Relaxed crystal structures

Ca3AuV12O32 (P1), relaxed in HSE06:
{"group": "P1", "cell": {"a": 8.71, "b": 8.823, "c": 8.778, "alpha": 78.6, "beta": 89.89, "gamma": 90.01}, "sites": [["Au", "1a", -0.0019, 0.0998, 0.9028], ["Ca", "1a", -0.0052, 0.4995, 0.4981], ["Ca", "1a", 0.4997, 0.2427, 0.7569], ["Ca", "1a", 0.5078, 0.7513, 0.2478], ["V", "1a", 0.0006, 0.2252, 0.2533], ["V", "1a", 0.003, 0.7467, 0.7627], ["V", "1a", 0.5059, 0.5041, 0.0005], ["V", "1a", 0.5, -0.0012, 0.4976], ["V", "1a", 0.3652, 0.8684, 0.8615], ["V", "1a", 0.3488, 0.3626, 0.3617], ["V", "1a", 0.8468, 0.1129, 0.6039], ["V", "1a", 0.8551, 0.6091, 0.1202], ["V", "1a", 0.6352, 0.1377, 0.1327], ["V", "1a", 0.6478, 0.6382, 0.6361], ["V", "1a", 0.156, 0.395, 0.8878], ["V", "1a", 0.1524, 0.8781, 0.3938], ["O", "1a", 0.2013, 0.7956, 0.7867], ["O", "1a", 0.2013, 0.2792, 0.2757], ["O", "1a", 0.7204, 0.0229, 0.513], ["O", "1a", 0.7013, 0.5249, 0.0359], ["O", "1a", 0.8015, 0.215, 0.2015], ["O", "1a", 0.7966, 0.7197, 0.7171], ["O", "1a", 0.289, 0.485, 0.975], ["O", "1a", 0.2854, 0.9675, 0.4795], ["O", "1a", 0.3219, 0.9923, 0.9627], ["O", "1a", 0.2668, 0.4668, 0.4696], ["O", "1a", 0.753, 0.2285, 0.6921], ["O", "1a", 0.7787, 0.7202, 0.2263], ["O", "1a", 0.6789, 0.0269, 0.0177], ["O", "1a", 0.7237, 0.5313, 0.5266], ["O", "1a", 0.2467, 0.3024, 0.7741], ["O", "1a", 0.2355, 0.7817, 0.2793], ["O", "1a", 0.0479, 0.2629, 0.0336], ["O", "1a", 0.0426, 0.7598, 0.5278], ["O", "1a", 0.5374, 0.5178, 0.7776], ["O", "1a", 0.5285, 0.0209, 0.2838], ["O", "1a", 0.0316, 0.0337, 0.2844], ["O", "1a", 0.0385, 0.5264, 0.7695], ["O", "1a", 0.5248, 0.2799, 0.0222], ["O", "1a", 0.5347, 0.776, 0.5152], ["O", "1a", 0.9517, 0.9728, 0.7364], ["O", "1a", 0.9611, 0.4699, 0.2352], ["O", "1a", 0.4606, 0.2221, 0.48], ["O", "1a", 0.4691, 0.7271, 0.9811], ["O", "1a", 0.9625, 0.7149, 0.9745], ["O", "1a", 0.964, 0.2322, 0.4617], ["O", "1a", 0.4798, 0.9763, 0.7095], ["O", "1a", 0.4599, 0.4861, 0.2266]]}

Ca3V12SbO32 (Cm), relaxed in HSE06:
{"group": "Cm", "cell": {"a": 13.603, "b": 11.15, "c": 8.644, "beta": 90.09}, "sites": [["Ca", "2a", 0, 0, 0], ["Ca", "4b", 0.0072, 0.2485, 0.444], ["V", "2a", 0.141, 0, 0.3373], ["V", "2a", 0.2454, 0, 0.9672], ["V", "2a", 0.3726, 0, 0.6232], ["V", "2a", 0.637, 0, 0.343], ["V", "2a", 0.7505, 0, 0.9704], ["V", "2a", 0.8661, 0, 0.6287], ["V", "4b", 0.1352, 0.2446, 0.8118], ["V", "4b", 0.2604, 0.2488, 0.4793], ["V", "4b", 0.364, 0.2488, 0.112], ["Sb", "2a", 0.5179, 0, 0.9529], ["O", "2a", 0.027, 0, 0.2727], ["O", "2a", 0.2159, 0, 0.1875], ["O", "2a", 0.2809, 0, 0.742], ["O", "2a", 0.4812, 0, 0.7318], ["O", "2a", 0.5206, 0, 0.315], ["O", "2a", 0.6978, 0, 0.1636], ["O", "2a", 0.7714, 0, 0.7645], ["O", "2a", 0.9668, 0, 0.7258], ["O", "4b", 0.0351, 0.2429, 0.714], ["O", "4b", 0.1329, 0.3822, 0.9205], ["O", "4b", 0.1382, 0.1215, 0.9302], ["O", "4b", 0.1566, 0.1324, 0.4436], ["O", "4b", 0.1589, 0.3694, 0.4444], ["O", "4b", 0.2325, 0.2473, 0.6874], ["O", "4b", 0.2903, 0.2491, 0.2727], ["O", "4b", 0.3451, 0.1273, 0.9975], ["O", "4b", 0.3483, 0.3832, 0.0102], ["O", "4b", 0.3634, 0.3711, 0.5156], ["O", "4b", 0.3649, 0.1286, 0.5131], ["O", "4b", 0.4779, 0.2468, 0.1711]]}

Ca3V12O29(BO3) (P1), relaxed in HSE06:
{"group": "P1", "cell": {"a": 8.555, "b": 8.799, "c": 8.799, "alpha": 79.11, "beta": 91.56, "gamma": 91.61}, "sites": [["B", "1a", 0.1364, 0.0643, 0.8173], ["Ca", "1a", -0.0091, 0.5078, 0.4886], ["Ca", "1a", 0.5237, 0.2542, 0.7495], ["Ca", "1a", 0.5211, 0.7415, 0.2615], ["V", "1a", -0.0034, 0.2335, 0.2492], ["V", "1a", 0.0097, 0.7411, 0.7523], ["V", "1a", 0.5048, 0.4978, 0.0049], ["V", "1a", 0.5022, 0.0026, 0.4976], ["V", "1a", 0.3631, 0.8514, 0.8532], ["V", "1a", 0.3567, 0.3613, 0.3688], ["V", "1a", 0.868, 0.1218, 0.6177], ["V", "1a", 0.8702, 0.6089, 0.1128], ["V", "1a", 0.6248, 0.1341, 0.1349], ["V", "1a", 0.6427, 0.6405, 0.6381], ["V", "1a", 0.1248, 0.3752, 0.8825], ["V", "1a", 0.1498, 0.8879, 0.3893], ["O", "1a", 0.2446, 0.755, 0.7586], ["O", "1a", 0.2174, 0.2764, 0.2779], ["O", "1a", 0.7263, 0.0262, 0.5411], ["O", "1a", 0.7029, 0.5269, 0.0294], ["O", "1a", 0.7789, 0.2141, 0.2137], ["O", "1a", 0.7888, 0.7287, 0.7209], ["O", "1a", 0.2839, 0.4537, 0.9497], ["O", "1a", 0.2812, 0.9775, 0.4881], ["O", "1a", 0.2366, 0.9773, 0.9216], ["O", "1a", 0.2747, 0.4648, 0.4777], ["O", "1a", 0.7892, 0.2307, 0.7216], ["O", "1a", 0.7993, 0.7233, 0.2169], ["O", "1a", 0.6678, 0.0138, 0.0291], ["O", "1a", 0.714, 0.5367, 0.5219], ["O", "1a", 0.1685, 0.2208, 0.7821], ["O", "1a", 0.2416, 0.7917, 0.2822], ["O", "1a", 0.0131, 0.2943, 0.0278], ["O", "1a", 0.036, 0.7664, 0.5199], ["O", "1a", 0.5344, 0.5163, 0.7772], ["O", "1a", 0.5212, 0.0175, 0.295], ["O", "1a", 0.0318, 0.04, 0.2754], ["O", "1a", 0.0282, 0.5112, 0.7564], ["O", "1a", 0.5182, 0.2756, 0.0143], ["O", "1a", 0.5279, 0.7801, 0.5211], ["O", "1a", 0.0167, -0.0042, 0.7438], ["O", "1a", 0.9669, 0.4673, 0.2372], ["O", "1a", 0.4733, 0.2224, 0.4918], ["O", "1a", 0.4588, 0.7223, 0.9915], ["O", "1a", 0.9881, 0.7031, 0.9728], ["O", "1a", 0.965, 0.2388, 0.4723], ["O", "1a", 0.4797, 0.9745, 0.7266], ["O", "1a", 0.4637, 0.4839, 0.2238]]}

Ca3BeV12O32 (P1), relaxed in HSE06:
{"group": "P1", "cell": {"a": 8.57, "b": 8.704, "c": 8.8, "alpha": 79.3, "beta": 90.76, "gamma": 91.04}, "sites": [["Be", "1a", 0.1365, 0.0679, 0.8223], ["Ca", "1a", 0.0016, 0.5043, 0.4938], ["Ca", "1a", 0.5129, 0.2475, 0.7532], ["Ca", "1a", 0.5101, 0.7479, 0.2544], ["V", "1a", -0.0037, 0.2334, 0.2477], ["V", "1a", 0.0087, 0.7474, 0.7622], ["V", "1a", 0.4999, 0.4952, 0.0017], ["V", "1a", 0.5045, 0.0011, 0.501], ["V", "1a", 0.3633, 0.8519, 0.8554], ["V", "1a", 0.3596, 0.3609, 0.3655], ["V", "1a", 0.8657, 0.1155, 0.6142], ["V", "1a", 0.8622, 0.6103, 0.1149], ["V", "1a", 0.6272, 0.1327, 0.136], ["V", "1a", 0.6478, 0.6418, 0.6401], ["V", "1a", 0.1289, 0.3819, 0.8832], ["V", "1a", 0.147, 0.8853, 0.3926], ["O", "1a", 0.2368, 0.761, 0.7598], ["O", "1a", 0.2177, 0.2814, 0.2761], ["O", "1a", 0.7277, 0.0231, 0.5295], ["O", "1a", 0.7155, 0.526, 0.0316], ["O", "1a", 0.7795, 0.2126, 0.216], ["O", "1a", 0.7899, 0.7332, 0.7219], ["O", "1a", 0.2793, 0.4653, 0.9569], ["O", "1a", 0.283, 0.9742, 0.4833], ["O", "1a", 0.2537, 0.9703, 0.9377], ["O", "1a", 0.283, 0.4659, 0.4783], ["O", "1a", 0.7808, 0.2247, 0.7176], ["O", "1a", 0.7869, 0.7262, 0.2163], ["O", "1a", 0.6724, 0.0218, 0.0195], ["O", "1a", 0.7234, 0.5358, 0.5281], ["O", "1a", 0.1906, 0.2416, 0.7823], ["O", "1a", 0.2317, 0.7777, 0.2881], ["O", "1a", 0.0159, 0.2912, 0.0272], ["O", "1a", 0.0322, 0.7692, 0.5288], ["O", "1a", 0.5359, 0.5191, 0.7786], ["O", "1a", 0.519, 0.0152, 0.2812], ["O", "1a", 0.0339, 0.0379, 0.2745], ["O", "1a", 0.0281, 0.5233, 0.7572], ["O", "1a", 0.517, 0.2861, 0.0174], ["O", "1a", 0.5333, 0.7852, 0.5194], ["O", "1a", 0.0064, 0.9881, 0.7358], ["O", "1a", 0.9659, 0.4731, 0.2368], ["O", "1a", 0.4751, 0.2133, 0.4883], ["O", "1a", 0.4643, 0.7143, 0.9899], ["O", "1a", 0.9843, 0.7159, 0.9577], ["O", "1a", 0.9666, 0.2383, 0.4712], ["O", "1a", 0.4806, 0.9757, 0.7278], ["O", "1a", 0.4705, 0.4824, 0.2257]]}

Ca3BeV12O32 (P1), relaxed in r2SCAN+U:
{"group": "P1", "cell": {"a": 8.416, "b": 8.76, "c": 8.792, "alpha": 79.6, "beta": 91.43, "gamma": 91.75}, "sites": [["Be", "1a", 0.1409, 0.0693, 0.8277], ["Ca", "1a", 0.0024, 0.5082, 0.4923], ["Ca", "1a", 0.5087, 0.2479, 0.7514], ["Ca", "1a", 0.5034, 0.745, 0.2567], ["V", "1a", -0.0078, 0.2411, 0.2493], ["V", "1a", 0.0076, 0.7484, 0.758], ["V", "1a", 0.4993, 0.497, 0.0025], ["V", "1a", 0.5002, -0.0027, 0.5005], ["V", "1a", 0.37, 0.8543, 0.858], ["V", "1a", 0.3624, 0.3602, 0.3674], ["V", "1a", 0.8675, 0.114, 0.6158], ["V", "1a", 0.8659, 0.6123, 0.1112], ["V", "1a", 0.6229, 0.1292, 0.1318], ["V", "1a", 0.6421, 0.638, 0.6395], ["V", "1a", 0.1283, 0.3802, 0.8832], ["V", "1a", 0.1384, 0.8873, 0.3908], ["O", "1a", 0.2397, 0.7598, 0.7608], ["O", "1a", 0.2124, 0.2751, 0.2755], ["O", "1a", 0.7243, 0.0205, 0.5253], ["O", "1a", 0.7155, 0.5182, 0.0253], ["O", "1a", 0.7837, 0.2174, 0.2188], ["O", "1a", 0.7825, 0.735, 0.7285], ["O", "1a", 0.2806, 0.4691, 0.967], ["O", "1a", 0.2842, 0.9815, 0.485], ["O", "1a", 0.2596, 0.9735, 0.942], ["O", "1a", 0.2842, 0.4669, 0.4803], ["O", "1a", 0.7829, 0.222, 0.7213], ["O", "1a", 0.7861, 0.7241, 0.2153], ["O", "1a", 0.6732, 0.0173, 0.0168], ["O", "1a", 0.7251, 0.5326, 0.5281], ["O", "1a", 0.1964, 0.243, 0.7806], ["O", "1a", 0.2221, 0.7734, 0.2889], ["O", "1a", 0.0159, 0.2816, 0.0236], ["O", "1a", 0.0235, 0.77, 0.5349], ["O", "1a", 0.5292, 0.5131, 0.7782], ["O", "1a", 0.516, 0.011, 0.2782], ["O", "1a", 0.028, 0.0257, 0.2764], ["O", "1a", 0.0241, 0.5205, 0.7591], ["O", "1a", 0.5126, 0.2732, 0.0156], ["O", "1a", 0.5274, 0.7766, 0.5168], ["O", "1a", 0.0088, 0.9881, 0.7382], ["O", "1a", 0.9718, 0.4761, 0.2343], ["O", "1a", 0.4808, 0.2236, 0.4859], ["O", "1a", 0.4721, 0.7201, 0.9924], ["O", "1a", 0.9892, 0.7175, 0.9606], ["O", "1a", 0.9706, 0.239, 0.4746], ["O", "1a", 0.4853, 0.979, 0.7254], ["O", "1a", 0.4726, 0.4824, 0.2254]]}

Ca3V12O29(BO3) (P1), relaxed in HSE06:
{"group": "P1", "cell": {"a": 8.749, "b": 11.009, "c": 8.235, "alpha": 109.56, "beta": 62.54, "gamma": 89.98}, "sites": [["B", "1a", 0.2025, 0.1057, 0.8719], ["Ca", "1a", 1.0405, 0.5472, 0.9972], ["Ca", "1a", 0.5562, 0.2059, -0.0061], ["Ca", "1a", 0.4594, 0.7012, 0.0066], ["V", "1a", 0.7539, 0.1213, 0.4879], ["V", "1a", 0.7434, 0.6242, 0.5113], ["V", "1a", 0.2579, 0.3683, 0.487], ["V", "1a", 0.2538, 0.8624, 0.5022], ["V", "1a", 0.51, 0.9174, 0.7036], ["V", "1a", 0.5083, 0.4115, 0.724], ["V", "1a", 1.0012, 0.2024, 0.7446], ["V", "1a", 0.0144, 0.6906, 0.7315], ["V", "1a", 0.4904, 0.0493, 0.2656], ["V", "1a", 0.4952, 0.5575, 0.2697], ["V", "1a", 0.9834, 0.3239, 0.2638], ["V", "1a", -0.0064, 0.8327, 0.2957], ["O", "1a", 0.4715, 0.863, 0.5186], ["O", "1a", 0.4414, 0.3704, 0.5605], ["O", "1a", 0.9389, 0.1536, 0.577], ["O", "1a", 0.8992, 0.6606, 0.6022], ["O", "1a", 0.5792, 0.0887, 0.4166], ["O", "1a", 0.5837, 0.5957, 0.4263], ["O", "1a", 0.085, 0.355, 0.3914], ["O", "1a", 0.0562, 0.8772, 0.4664], ["O", "1a", 0.3101, 0.0278, 0.8921], ["O", "1a", 0.3343, 0.4937, 0.941], ["O", "1a", 0.8255, 0.244, 0.9573], ["O", "1a", 0.8834, 0.7184, 0.9597], ["O", "1a", 0.6343, 0.0138, 0.0365], ["O", "1a", 0.643, 0.5413, 0.0514], ["O", "1a", 0.1337, 0.2302, 0.0101], ["O", "1a", 0.1655, 0.7505, 0.0789], ["O", "1a", 0.8269, 0.2402, 0.3537], ["O", "1a", 0.8561, 0.7233, 0.3371], ["O", "1a", 0.4188, 0.4124, 0.2558], ["O", "1a", 0.3791, 0.9153, 0.2873], ["O", "1a", 0.9012, 0.9783, 0.2998], ["O", "1a", 0.9039, 0.4721, 0.2781], ["O", "1a", 0.3564, 0.1846, 0.3138], ["O", "1a", 0.3353, 0.6853, 0.3269], ["O", "1a", 0.1668, 0.0684, 0.7168], ["O", "1a", 0.1599, 0.5568, 0.6598], ["O", "1a", 0.6016, 0.2682, 0.7273], ["O", "1a", 0.5697, 0.7857, 0.7419], ["O", "1a", 0.1316, 0.8227, 0.7102], ["O", "1a", 0.095, 0.3384, 0.7318], ["O", "1a", 0.6569, 0.0181, 0.667], ["O", "1a", 0.6385, 0.5296, 0.6847]]}

Ca3AlV12O32 (P1), relaxed in HSE06:
{"group": "P1", "cell": {"a": 8.578, "b": 8.743, "c": 8.678, "alpha": 80.37, "beta": 90.36, "gamma": 90.69}, "sites": [["Al", "1a", 0.1072, 0.0893, 0.8846], ["Ca", "1a", -0.0127, 0.5117, 0.4775], ["Ca", "1a", 0.512, 0.2557, 0.7453], ["Ca", "1a", 0.5244, 0.7438, 0.2574], ["V", "1a", 0.0004, 0.2272, 0.2435], ["V", "1a", 0.0049, 0.7497, 0.7596], ["V", "1a", 0.498, 0.4988, 0.0036], ["V", "1a", 0.4953, 0.0015, 0.5014], ["V", "1a", 0.3632, 0.8598, 0.8652], ["V", "1a", 0.3506, 0.3575, 0.3617], ["V", "1a", 0.8627, 0.1199, 0.6139], ["V", "1a", 0.87, 0.6066, 0.1133], ["V", "1a", 0.6326, 0.1276, 0.1274], ["V", "1a", 0.6436, 0.6414, 0.6407], ["V", "1a", 0.1358, 0.387, 0.8734], ["V", "1a", 0.1498, 0.8813, 0.3918], ["O", "1a", 0.2337, 0.7704, 0.77], ["O", "1a", 0.2136, 0.2664, 0.264], ["O", "1a", 0.7183, 0.0283, 0.5371], ["O", "1a", 0.7222, 0.5287, 0.0326], ["O", "1a", 0.8018, 0.2077, 0.2009], ["O", "1a", 0.7879, 0.7315, 0.7243], ["O", "1a", 0.2682, 0.468, 0.9655], ["O", "1a", 0.2901, 0.98, 0.4831], ["O", "1a", 0.2577, 0.9729, 0.9686], ["O", "1a", 0.2603, 0.4575, 0.4734], ["O", "1a", 0.7865, 0.2386, 0.7146], ["O", "1a", 0.8041, 0.7097, 0.2379], ["O", "1a", 0.6786, 0.0124, 0.0129], ["O", "1a", 0.7186, 0.5327, 0.5262], ["O", "1a", 0.2142, 0.2548, 0.7706], ["O", "1a", 0.237, 0.7673, 0.2932], ["O", "1a", 0.0378, 0.23, 0.9994], ["O", "1a", 0.0329, 0.7716, 0.5355], ["O", "1a", 0.53, 0.5192, 0.7757], ["O", "1a", 0.5325, 0.0135, 0.281], ["O", "1a", 0.041, 0.0126, 0.2721], ["O", "1a", 0.026, 0.523, 0.7575], ["O", "1a", 0.5245, 0.2715, 0.0166], ["O", "1a", 0.5336, 0.7816, 0.52], ["O", "1a", -0.0068, 0.9976, 0.7526], ["O", "1a", 0.9798, 0.4605, 0.2163], ["O", "1a", 0.4713, 0.226, 0.4825], ["O", "1a", 0.4693, 0.7287, 0.9896], ["O", "1a", 0.9854, 0.7229, 0.9589], ["O", "1a", 0.9674, 0.2322, 0.4654], ["O", "1a", 0.4719, 0.9845, 0.7302], ["O", "1a", 0.4616, 0.4843, 0.2303]]}

Ca3BeV12O32 (Cm), relaxed in HSE06:
{"group": "Cm", "cell": {"a": 13.513, "b": 11.088, "c": 8.693, "beta": 90.82}, "sites": [["Ca", "2a", 0, 0, 0], ["Ca", "4b", 0.0066, 0.2488, 0.4479], ["V", "2a", 0.1424, 0, 0.3373], ["V", "2a", 0.2548, 0, 0.9773], ["V", "2a", 0.3768, 0, 0.6332], ["V", "2a", 0.6343, 0, 0.345], ["V", "2a", 0.7435, 0, 0.9791], ["V", "2a", 0.8672, 0, 0.6356], ["V", "4b", 0.1349, 0.2438, 0.8162], ["V", "4b", 0.2619, 0.2493, 0.4886], ["V", "4b", 0.363, 0.2506, 0.1201], ["Be", "2a", 0.5714, 0, 0.8437], ["O", "2a", 0.028, 0, 0.2719], ["O", "2a", 0.2188, 0, 0.187], ["O", "2a", 0.2864, 0, 0.758], ["O", "2a", 0.4885, 0, 0.7246], ["O", "2a", 0.5177, 0, 0.3185], ["O", "2a", 0.6978, 0, 0.1653], ["O", "2a", 0.7753, 0, 0.7668], ["O", "2a", 0.9697, 0, 0.7318], ["O", "4b", 0.0354, 0.2375, 0.7157], ["O", "4b", 0.1314, 0.3887, 0.9073], ["O", "4b", 0.1413, 0.1209, 0.9358], ["O", "4b", 0.1571, 0.1314, 0.4441], ["O", "4b", 0.1582, 0.3699, 0.4469], ["O", "4b", 0.2322, 0.2455, 0.6906], ["O", "4b", 0.2914, 0.2512, 0.2782], ["O", "4b", 0.3368, 0.1253, 1.0055], ["O", "4b", 0.3461, 0.3819, 0.0151], ["O", "4b", 0.3638, 0.3699, 0.5204], ["O", "4b", 0.3655, 0.1282, 0.5213], ["O", "4b", 0.4775, 0.25, 0.1777]]}

Ca3V12O29(BO3) (P1), relaxed in HSE06:
{"group": "P1", "cell": {"a": 8.688, "b": 8.71, "c": 8.877, "alpha": 88.25, "beta": 88.2, "gamma": 78.59}, "sites": [["Ca", "1a", 0, 0, 0], ["Ca", "1a", 0.2377, 0.7604, 0.588], ["Ca", "1a", 0.4934, 0.4952, 0.9973], ["V", "1a", 0.0983, 0.6304, 0.9064], ["V", "1a", 0.114, 0.1473, 0.6886], ["V", "1a", 0.2214, 0.2525, 0.06], ["V", "1a", 0.3522, 0.396, 0.3716], ["V", "1a", 0.3723, 0.9035, 0.2219], ["V", "1a", 0.4916, 0.0239, 0.5517], ["V", "1a", 0.6076, 0.1331, 0.9048], ["V", "1a", 0.6207, 0.6502, 0.6884], ["V", "1a", 0.7189, 0.7537, 0.0553], ["V", "1a", 0.8575, 0.3912, 0.215], ["V", "1a", 0.8622, 0.8795, 0.3724], ["V", "1a", 0.994, 0.5189, 0.543], ["B", "1a", 0.6635, 0.1944, 0.4134], ["O", "1a", 0.0269, 0.3191, 0.5844], ["O", "1a", 0.0415, 0.5766, 0.7398], ["O", "1a", 0.1684, 0.1959, 0.8544], ["O", "1a", 0.2035, 0.7651, 0.8666], ["O", "1a", 0.2148, 0.4771, 0.999], ["O", "1a", 0.2237, 0.5116, 0.4934], ["O", "1a", 0.2442, 0.0264, 0.1078], ["O", "1a", 0.2556, 0.2937, 0.27], ["O", "1a", 0.273, 0.0407, 0.5892], ["O", "1a", 0.2766, 0.7989, 0.3249], ["O", "1a", 0.4421, 0.4969, 0.2575], ["O", "1a", 0.4499, 0.2272, 0.0062], ["O", "1a", 0.4628, 0.0019, 0.3413], ["O", "1a", 0.4907, 0.5415, 0.733], ["O", "1a", 0.512, 0.2509, 0.4667], ["O", "1a", 0.5127, 0.8093, 0.5861], ["O", "1a", 0.5155, 0.781, 0.1002], ["O", "1a", 0.5431, 0.0768, 0.7263], ["O", "1a", 0.6809, 0.7082, 0.8519], ["O", "1a", 0.7138, 0.2631, 0.883], ["O", "1a", 0.7182, 0.0416, 0.4654], ["O", "1a", 0.7185, 0.9761, 0.9993], ["O", "1a", 0.7426, 0.5257, 0.1013], ["O", "1a", 0.7437, 0.2732, 0.3177], ["O", "1a", 0.7598, 0.7877, 0.2644], ["O", "1a", 0.7758, 0.5558, 0.5843], ["O", "1a", 0.9393, 0.7275, 0.0139], ["O", "1a", 0.9482, 0.4828, 0.3308], ["O", "1a", 0.9679, 0.9671, 0.2628], ["O", "1a", 0.9779, 0.7473, 0.4915], ["O", "1a", 0.9907, 0.2753, 0.1047], ["O", "1a", 0.9938, 0.029, 0.7248]]}

Ca3BeV12O32 (Cm), relaxed in HSE06:
{"group": "Cm", "cell": {"a": 13.784, "b": 11.09, "c": 8.503, "beta": 90.56}, "sites": [["Be", "2a", 0.0929, 0, 0.9488], ["Ca", "2a", 0.5099, 0, 0.0101], ["Ca", "4b", -0.0056, 0.244, 0.4803], ["V", "2a", 0.2711, 0, 0], ["V", "2a", 0.7585, 0, -0.0022], ["V", "4b", 0.2404, 0.2508, 0.5053], ["V", "2a", 0.1414, 0, 0.6548], ["V", "2a", 0.6324, 0, 0.6436], ["V", "4b", 0.1364, 0.2451, 0.1339], ["V", "2a", 0.8626, 0, 0.3688], ["V", "2a", 0.3627, 0, 0.3615], ["V", "4b", 0.8648, 0.2493, 0.8464], ["O", "2a", 0.2376, 0, 0.7753], ["O", "2a", 0.72, 0, 0.784], ["O", "4b", 0.2154, 0.2429, 0.2889], ["O", "2a", 0.789, 0, 0.1988], ["O", "2a", 0.2784, 0, 0.2054], ["O", "4b", 0.7705, 0.2539, 0.7097], ["O", "2a", 0.0484, 0, 0.7812], ["O", "2a", 0.5292, 0, 0.732], ["O", "4b", 0.0283, 0.2493, 0.2043], ["O", "2a", 0.9764, 0, 0.3349], ["O", "2a", 0.471, 0, 0.2883], ["O", "4b", 0.9656, 0.2442, 0.7521], ["O", "4b", 0.15, 0.1122, 0.0158], ["O", "4b", 0.1513, 0.3766, 0.0307], ["O", "4b", 0.1392, 0.1279, 0.5394], ["O", "4b", 0.1386, 0.3685, 0.529], ["O", "4b", 0.851, 0.1243, 0.955], ["O", "4b", 0.865, 0.3812, 0.965], ["O", "4b", 0.8427, 0.1308, 0.4726], ["O", "4b", 0.8488, 0.3702, 0.4671]]}

Ca3V12O29(BO3) (P1), relaxed in HSE06:
{"group": "P1", "cell": {"a": 10.383, "b": 9.448, "c": 8.716, "alpha": 54.81, "beta": 108.47, "gamma": 93.91}, "sites": [["B", "1a", 0.1449, 0.9947, 0.1604], ["Ca", "1a", 0.7363, 0.4986, 0.0033], ["Ca", "1a", 0.5297, -0.0109, 0.0007], ["Ca", "1a", 0.2754, 0.5238, -0.0068], ["V", "1a", 0.1222, 0.7409, 0.508], ["V", "1a", 0.8744, 0.2385, 0.5098], ["V", "1a", 0.628, 0.7528, 0.4962], ["V", "1a", 0.3786, 0.2528, 0.5035], ["V", "1a", 0.1916, 0.2868, 0.7603], ["V", "1a", 0.9365, 0.8098, 0.7206], ["V", "1a", 0.6962, 0.3159, 0.7336], ["V", "1a", 0.455, 0.8096, 0.7355], ["V", "1a", 0.7979, 0.6864, 0.2582], ["V", "1a", 0.5491, 0.1883, 0.2653], ["V", "1a", 0.3169, 0.6976, 0.2634], ["V", "1a", 0.0674, 0.2144, 0.2641], ["O", "1a", 0.0537, 0.31, 0.5883], ["O", "1a", 0.7991, 0.8321, 0.5403], ["O", "1a", 0.5336, 0.319, 0.5817], ["O", "1a", 0.3044, 0.7953, 0.606], ["O", "1a", 0.9507, 0.7095, 0.3818], ["O", "1a", 0.6966, 0.1844, 0.4187], ["O", "1a", 0.4527, 0.6685, 0.4458], ["O", "1a", 0.2049, 0.1845, 0.4521], ["O", "1a", 0.179, 0.1217, 0.0027], ["O", "1a", 0.9165, 0.6712, 0.9322], ["O", "1a", 0.7069, 0.1632, 0.9602], ["O", "1a", 0.4792, 0.6581, 0.9702], ["O", "1a", 0.7466, 0.834, 0.0228], ["O", "1a", 0.5417, 0.3408, 0.0385], ["O", "1a", 0.3415, 0.8316, 0.054], ["O", "1a", 0.0845, 0.373, 0.059], ["O", "1a", 0.0808, 0.0193, 0.2628], ["O", "1a", 0.8022, 0.4852, 0.2947], ["O", "1a", 0.5386, 0.9921, 0.2852], ["O", "1a", 0.2891, 0.5032, 0.2912], ["O", "1a", 0.177, 0.8158, 0.256], ["O", "1a", 0.9178, 0.2579, 0.2804], ["O", "1a", 0.6631, 0.7282, 0.3203], ["O", "1a", 0.4094, 0.2556, 0.2962], ["O", "1a", 0.9476, 0.0213, 0.6746], ["O", "1a", 0.7126, 0.5063, 0.7178], ["O", "1a", 0.4577, 0.01, 0.7], ["O", "1a", 0.2017, 0.486, 0.7204], ["O", "1a", 0.8211, 0.2679, 0.6769], ["O", "1a", 0.5915, 0.7574, 0.688], ["O", "1a", 0.3301, 0.2311, 0.7335], ["O", "1a", 0.083, 0.7399, 0.7141]]}

Ca3V12O29(BO3) (P1), relaxed in HSE06:
{"group": "P1", "cell": {"a": 10.024, "b": 9.289, "c": 8.589, "alpha": 55.61, "beta": 111.78, "gamma": 96.66}, "sites": [["B", "1a", 0.1991, 0.3715, 0.6432], ["Ca", "1a", 0.7512, 0.4916, 0.0054], ["Ca", "1a", 0.4872, 0.0338, -0.0127], ["Ca", "1a", 0.25, 0.4841, -0.0183], ["V", "1a", 0.1229, 0.7485, 0.4799], ["V", "1a", 0.8977, 0.2496, 0.525], ["V", "1a", 0.6279, 0.7586, 0.4936], ["V", "1a", 0.3653, 0.2558, 0.4989], ["V", "1a", 0.0183, 0.0116, 0.9989], ["V", "1a", 0.9608, 0.8133, 0.74], ["V", "1a", 0.7091, 0.3112, 0.7412], ["V", "1a", 0.4487, 0.8182, 0.7267], ["V", "1a", 0.7982, 0.6969, 0.261], ["V", "1a", 0.5553, 0.1878, 0.2853], ["V", "1a", 0.2966, 0.6912, 0.2548], ["V", "1a", 0.0417, 0.1801, 0.263], ["O", "1a", 0.0616, 0.3335, 0.5637], ["O", "1a", 0.8004, 0.8401, 0.5524], ["O", "1a", 0.5502, 0.3221, 0.567], ["O", "1a", 0.292, 0.8331, 0.5393], ["O", "1a", 0.9477, 0.6698, 0.4573], ["O", "1a", 0.7122, 0.1747, 0.462], ["O", "1a", 0.4493, 0.6727, 0.4412], ["O", "1a", 0.1999, 0.159, 0.4457], ["O", "1a", 0.1547, 0.1126, 0.9881], ["O", "1a", 0.9527, 0.6546, 0.9527], ["O", "1a", 0.698, 0.181, 0.9614], ["O", "1a", 0.4415, 0.6621, 0.9426], ["O", "1a", 0.8237, 0.8448, 0.0522], ["O", "1a", 0.5506, 0.3373, 0.0574], ["O", "1a", 0.3106, 0.837, 0.0414], ["O", "1a", 0.0425, 0.343, 0.046], ["O", "1a", 0.0208, -0.0066, 0.2518], ["O", "1a", 0.7904, 0.4942, 0.2952], ["O", "1a", 0.5326, 0.994, 0.2961], ["O", "1a", 0.2801, 0.4936, 0.2753], ["O", "1a", 0.1371, 0.7683, 0.2489], ["O", "1a", 0.9076, 0.2344, 0.3073], ["O", "1a", 0.6503, 0.7697, 0.2708], ["O", "1a", 0.4044, 0.247, 0.2975], ["O", "1a", 0.9805, 1.0008, 0.7527], ["O", "1a", 0.7224, 0.5152, 0.7009], ["O", "1a", 0.4603, 0.0106, 0.7179], ["O", "1a", 0.211, 0.5034, 0.6727], ["O", "1a", 0.8655, 0.2237, 0.7547], ["O", "1a", 0.5956, 0.7523, 0.7111], ["O", "1a", 0.3173, 0.2772, 0.6835], ["O", "1a", 0.0989, 0.7529, 0.7069]]}
